Relaxed structures: RbInP

In RbInP, every In atom was replaced by Al, Ga or Tl. Each began in the structure of RbInP, and the atoms and the lattice relaxed within its symmetry.

RbInP (C2/m), relaxed in PBEsol (VASP):
{"group": "C2/m", "cell": {"a": 11.267, "b": 4.159, "c": 8.378, "beta": 120.62}, "sites": [["In", "4i", 0.1472, 0.5, 0.0473], ["P", "4i", 0.201, 0.5, 0.7709], ["Rb", "4i", 0.0699, 0, 0.3619]]}

RbInP (C2/m), relaxed in WC (GPAW):
{"group": "C2/m", "cell": {"a": 11.259, "b": 4.158, "c": 8.383, "beta": 120.66}, "sites": [["In", "4i", 0.1468, 0.5, 0.0472], ["P", "4i", 0.2011, 0.5, 0.7714], ["Rb", "4i", 0.07, 0, 0.3619]]}

RbInP (C2/m), relaxed in LDA (SIESTA):
{"group": "C2/m", "cell": {"a": 11.162, "b": 4.134, "c": 8.211, "beta": 120.87}, "sites": [["In", "4i", 0.146, 0.5, 0.0477], ["P", "4i", 0.1994, 0.5, 0.7658], ["Rb", "4i", 0.07, 0, 0.3628]]}

RbAlP (C2/m), relaxed in PBEsol (VASP):
{"group": "C2/m", "cell": {"a": 10.67, "b": 3.939, "c": 8.306, "beta": 119.98}, "sites": [["Al", "4i", 0.1489, 0.5, 0.0417], ["P", "4i", 0.2104, 0.5, 0.7926], ["Rb", "4i", 0.0702, 0, 0.3597]]}

RbAlP (C2/m), relaxed in WC (GPAW):
{"group": "C2/m", "cell": {"a": 10.668, "b": 3.943, "c": 8.318, "beta": 119.98}, "sites": [["Al", "4i", 0.1485, 0.5, 0.0416], ["P", "4i", 0.2105, 0.5, 0.7929], ["Rb", "4i", 0.0703, 0, 0.3599]]}

RbAlP (C2/m), relaxed in LDA (SIESTA):
{"group": "C2/m", "cell": {"a": 10.581, "b": 3.917, "c": 8.134, "beta": 120.45}, "sites": [["Al", "4i", 0.1478, 0.5, 0.0421], ["P", "4i", 0.2087, 0.5, 0.7881], ["Rb", "4i", 0.0714, 0, 0.3624]]}

RbGaP (C2/m), relaxed in PBEsol (VASP):
{"group": "C2/m", "cell": {"a": 10.583, "b": 3.958, "c": 8.238, "beta": 120.36}, "sites": [["Ga", "4i", 0.1413, 0.5, 0.0408], ["P", "4i", 0.2129, 0.5, 0.7961], ["Rb", "4i", 0.0671, 0, 0.3546]]}

RbGaP (C2/m), relaxed in WC (GPAW):
{"group": "C2/m", "cell": {"a": 10.619, "b": 3.976, "c": 8.253, "beta": 120.37}, "sites": [["Ga", "4i", 0.1412, 0.5, 0.0408], ["P", "4i", 0.212, 0.5, 0.794], ["Rb", "4i", 0.0668, 0, 0.3542]]}

RbGaP (C2/m), relaxed in LDA (SIESTA):
{"group": "C2/m", "cell": {"a": 10.498, "b": 3.935, "c": 8.07, "beta": 120.8}, "sites": [["Ga", "4i", 0.1401, 0.5, 0.0411], ["P", "4i", 0.2109, 0.5, 0.7914], ["Rb", "4i", 0.0686, 0, 0.3576]]}

RbTlP (C2/m), relaxed in PBEsol (VASP):
{"group": "C2/m", "cell": {"a": 11.558, "b": 4.27, "c": 8.326, "beta": 121.38}, "sites": [["P", "4i", 0.197, 0.5, 0.7603], ["Rb", "4i", 0.0678, 0, 0.3569], ["Tl", "4i", 0.1487, 0.5, 0.0514]]}

RbTlP (C2/m), relaxed in WC (GPAW):
{"group": "C2/m", "cell": {"a": 11.541, "b": 4.266, "c": 8.334, "beta": 121.4}, "sites": [["P", "4i", 0.1971, 0.5, 0.761], ["Rb", "4i", 0.068, 0, 0.3571], ["Tl", "4i", 0.1483, 0.5, 0.0511]]}

RbTlP (C2/m), relaxed in LDA (SIESTA):
{"group": "C2/m", "cell": {"a": 11.45, "b": 4.251, "c": 8.158, "beta": 121.74}, "sites": [["P", "4i", 0.1948, 0.5, 0.754], ["Rb", "4i", 0.0675, 0, 0.3566], ["Tl", "4i", 0.1476, 0.5, 0.0521]]}

RbAlP (C2/m), held on the lattice of RbInP, relaxed in r2SCAN (VASP):
{"group": "C2/m", "cell": {"a": 11.381, "b": 4.198, "c": 8.493, "beta": 120.42}, "sites": [["Al", "4i", 0.1552, 0.5, 0.0431], ["P", "4i", 0.2189, 0.5, 0.8056], ["Rb", "4i", 0.0613, 0, 0.3442]]}

RbAlP (C2/m), held on the lattice of RbInP, relaxed in PBEsol (VASP):
{"group": "C2/m", "cell": {"a": 11.267, "b": 4.159, "c": 8.378, "beta": 120.62}, "sites": [["Al", "4i", 0.1541, 0.5, 0.0436], ["P", "4i", 0.2171, 0.5, 0.801], ["Rb", "4i", 0.0607, 0, 0.3427]]}

RbAlP (C2/m), held on the lattice of RbInP, relaxed in WC (GPAW):
{"group": "C2/m", "cell": {"a": 11.26, "b": 4.158, "c": 8.383, "beta": 120.66}, "sites": [["Al", "4i", 0.1535, 0.5, 0.0435], ["P", "4i", 0.2171, 0.5, 0.8011], ["Rb", "4i", 0.0612, 0, 0.3436]]}

RbAlP (C2/m), held on the lattice of RbInP, relaxed in LDA (SIESTA):
{"group": "C2/m", "cell": {"a": 11.161, "b": 4.134, "c": 8.211, "beta": 120.86}, "sites": [["Al", "4i", 0.1518, 0.5, 0.0438], ["P", "4i", 0.216, 0.5, 0.7965], ["Rb", "4i", 0.0617, 0, 0.3468]]}
